Relaxed surfaces of RuGe (P213)

Miller indices refer to the conventional cell with roughly a = 4.8 Å. A slab's termination, or an adsorbate's site, needn't be the most stable one. Unless it was free, the lattice is the bulk crystal's, which may come from another functional.

A (110) slab (12 Ge and 12 Ru atoms), relaxed in PBEsol:
24
Lattice="4.8296 0 0 0 6.8301 0 0 0 24.1484" pbc="T T F"
Ge 3.129 6.68 7.242
Ge 4.143 3.967 7.796
Ru 0.65 6.023 7.927
Ru 1.766 3.526 8.658
Ru 4.105 1.695 8.788
Ge 1.631 1.146 9.24
Ru 3.042 5.931 9.603
Ge 0.762 5.174 10.167
Ge 3.223 3.399 10.587
Ge 4.056 0.654 11.211
Ru 0.694 2.601 11.215
Ru 1.777 0.014 12.017
Ru 4.192 5.108 12.132
Ru 3.109 2.522 12.933
Ge 1.641 4.469 12.938
Ge 0.808 1.723 13.561
Ge 3.177 6.779 13.982
Ru 0.628 6.021 14.545
Ge 4.046 3.976 14.909
Ru 1.69 3.428 15.36
Ru 4.181 1.596 15.491
Ru 3.065 5.93 16.222
Ge 1.728 1.155 16.352
Ge 0.714 5.272 16.906

A (100) slab (12 Ge and 12 Ru atoms), relaxed in PBEsol:
24
Lattice="4.8296 0 0 0 4.8296 0 0 0 27.6561" pbc="T T F"
Ge 3.284 3.138 7.394
Ru 4.033 0.731 7.509
Ge 1.6 0.664 8.009
Ru 0.764 3.025 8.391
Ru 3.036 4.16 9.712
Ge 4.037 1.662 9.774
Ge 0.764 4.053 10.618
Ru 1.786 1.782 10.8
Ru 4.208 0.635 12.054
Ge 3.2 3.191 12.193
Ge 1.637 0.781 13.047
Ru 0.628 3.047 13.207
Ru 3.043 4.197 14.449
Ge 4.051 1.634 14.61
Ge 0.785 4.053 15.463
Ru 1.793 1.78 15.602
Ru 4.201 0.633 16.856
Ge 3.179 3.191 17.038
Ge 1.622 0.753 17.882
Ru 0.621 3.084 17.944
Ru 3.179 4.22 19.265
Ge 4.015 1.75 19.647
Ru 1.618 1.684 20.147
Ge 0.869 4.106 20.262

A (210) slab (20 Ge and 20 Ru atoms), relaxed in PBEsol:
40
Lattice="4.8296 0 0 0 10.7993 0 0 0 23.7628" pbc="T T F"
Ge 4.148 0.006 7.202
Ru 3.045 5.473 7.445
Ge 3.081 2.903 7.478
Ge 0.687 4.643 7.502
Ru 4.174 8.351 7.616
Ge 1.719 7.593 7.65
Ru 0.588 2.019 7.925
Ru 1.756 10.103 7.87
Ge 4.066 6.547 9.392
Ru 3.051 1.371 9.465
Ru 4.149 4.05 9.544
Ge 3.209 9.38 9.67
Ge 0.768 0.416 9.769
Ge 1.616 3.251 10.026
Ru 1.788 5.703 9.99
Ru 0.722 8.419 9.992
Ge 4.05 2.215 11.563
Ru 3.09 7.806 11.588
Ru 4.204 10.526 11.633
Ge 3.211 5.035 11.846
Ge 0.796 6.844 11.917
Ru 1.789 1.353 12.13
Ru 0.676 4.073 12.175
Ge 1.635 9.664 12.199
Ge 4.031 8.628 13.737
Ru 3.137 3.461 13.771
Ru 4.203 6.176 13.773
Ge 3.183 0.664 13.994
Ge 0.794 2.5 14.093
Ru 1.734 7.829 14.219
Ru 0.636 10.509 14.298
Ge 1.652 5.332 14.37
Ru 3.003 9.861 15.838
Ru 4.171 1.776 15.893
Ru 1.759 3.529 16.147
Ge 4.134 4.286 16.112
Ru 0.63 6.406 16.318
Ge 3.102 7.237 16.261
Ge 0.666 8.976 16.285
Ge 1.734 1.074 16.561

A (111) slab (16 Ge and 16 Ru atoms), relaxed in PBEsol with the first 12 atoms held:
32
Lattice="6.8301 0 0 3.415 5.915 0 0 0 24.573" pbc="T T F"
Ru 3.415 1.972 10.34
Ge 1.708 0.298 10.971
Ge 5.718 1.33 10.971
Ge 2.82 4.287 10.971
Ru 7.716 2.483 11.786
Ru 5.123 3.906 11.786
Ru 7.652 5.441 11.786
Ge 3.415 1.972 12.787
Ru 0 0 13.128
Ge 6.235 2.315 13.759
Ge 8.538 4.242 13.759
Ge 5.718 5.273 13.759
Ge 0 0 7.14
Ru 6.83 3.943 7.715
Ge 2.804 0.275 8.135
Ge 5.19 2.291 8.135
Ge 2.251 3.35 8.135
Ru 5.132 0.053 8.972
Ru 0.894 1.444 8.972
Ru 4.218 4.418 8.972
Ge 6.83 3.943 10.027
Ru 4.242 0.514 14.605
Ru 1.739 1.984 14.605
Ru 4.264 3.417 14.605
Ge 0 0 15.456
Ru 6.83 3.943 15.81
Ge 2.81 0.281 16.793
Ge 5.182 2.293 16.793
Ge 2.253 3.341 16.793
Ru 7.566 1.468 17.143
Ru 4.318 4.544 17.143
Ru 8.606 5.818 17.143

A (201) slab (20 Ge and 20 Ru atoms), relaxed in PBEsol:
40
Lattice="4.8296 0 0 0 10.7993 0 0 0 25.5958" pbc="T T F"
Ge 3.859 0.968 7.365
Ge 3.056 7.843 7.974
Ru 1.479 0.965 8.255
Ru 3.364 3.142 8.419
Ru 0.629 7.38 8.846
Ge 0.954 3.242 8.874
Ru 4.085 9.949 8.917
Ge 4.045 5.435 9.16
Ge 1.598 9.664 9.605
Ge 3.21 1.358 10.077
Ru 1.837 5.103 10.314
Ru 3.002 7.765 10.461
Ru 0.658 0.821 10.947
Ru 4.272 3.528 10.988
Ge 0.747 7.169 11.217
Ge 4.062 9.746 11.527
Ge 1.698 3.184 11.88
Ge 3.255 5.728 12.176
Ru 1.799 9.434 12.488
Ru 3.1 1.31 12.558
Ru 0.685 5.169 13.038
Ru 4.214 7.845 13.108
Ge 0.84 0.751 13.419
Ge 4.113 3.295 13.715
Ge 1.647 7.533 14.069
Ge 3.162 10.11 14.379
Ru 1.857 2.952 14.608
Ru 3.073 5.658 14.648
Ru 0.587 9.514 15.135
Ru 4.252 1.377 15.282
Ge 0.795 5.122 15.519
Ge 4.013 7.615 15.991
Ge 1.631 1.044 16.436
Ge 3.368 3.238 16.722
Ru 1.67 7.329 16.679
Ru 3.044 9.898 16.749
Ru 0.949 3.337 17.176
Ru 3.894 5.515 17.34
Ge 0.642 9.436 17.622
Ge 1.444 5.512 18.231

A (221) slab (28 Ge and 28 Ru atoms), relaxed in PBEsol with the first 21 atoms held:
56
Lattice="6.8301 0 0 3.415 10.2451 0 0 0 25.355" pbc="T T F"
Ru 7.652 3.436 10.901
Ge 6.83 6.062 11.198
Ge 9.133 9.504 11.235
Ru 5.123 1.96 11.318
Ge 5.123 8.511 11.515
Ru 0.886 0.591 11.706
Ge 2.82 6.658 12.04
Ru 3.415 4.258 12.063
Ru 7.652 7.99 12.51
Ge 3.415 0.371 12.807
Ge 5.718 3.812 12.845
Ru 5.123 6.513 12.928
Ge 1.708 2.82 13.125
Ru 7.716 5.144 13.315
Ge 6.235 0.966 13.649
Ru 3.415 8.811 13.673
Ru 4.237 2.298 14.12
Ge 3.415 4.924 14.417
Ru 1.708 0.822 14.538
Ge 5.718 8.365 14.454
Ge 8.538 7.373 14.735
Ge 6.221 3.433 7.335
Ru 6.862 1.111 7.361
Ge 3.546 7.023 7.876
Ge 2.277 0.517 8.002
Ru 4.064 4.485 7.96
Ru 1.835 3.047 8.318
Ge 8.678 9.757 8.254
Ru 4.272 1.803 8.487
Ge 6.27 7.727 8.736
Ru 6.722 5.363 8.896
Ru 4.313 9.056 9.188
Ge 2.209 5.145 9.525
Ge 6.836 1.505 9.633
Ru 8.59 7.739 9.601
Ge 5.094 3.984 10.03
Ru 4.274 6.318 10.145
Ru 6.831 9.935 10.437
Ge 2.795 2.074 10.47
Ru 7.652 9.722 14.971
Ru 6.845 3.084 15.177
Ge 6.247 5.535 15.296
Ru 4.192 6.851 15.656
Ge 3.47 9.493 15.923
Ge 2.384 2.733 16.192
Ru 8.537 5.293 16.162
Ge 5.132 1.718 16.512
Ru 4.448 4.081 16.469
Ru 6.781 7.636 16.746
Ru 0.771 1.165 17.179
Ge 6.198 10.029 17.253
Ru 8.61 9.787 17.548
Ge 6.887 3.709 17.592
Ge 9.027 7.238 17.685
Ge 5.066 6.142 17.857
Ru 4.255 8.503 17.915
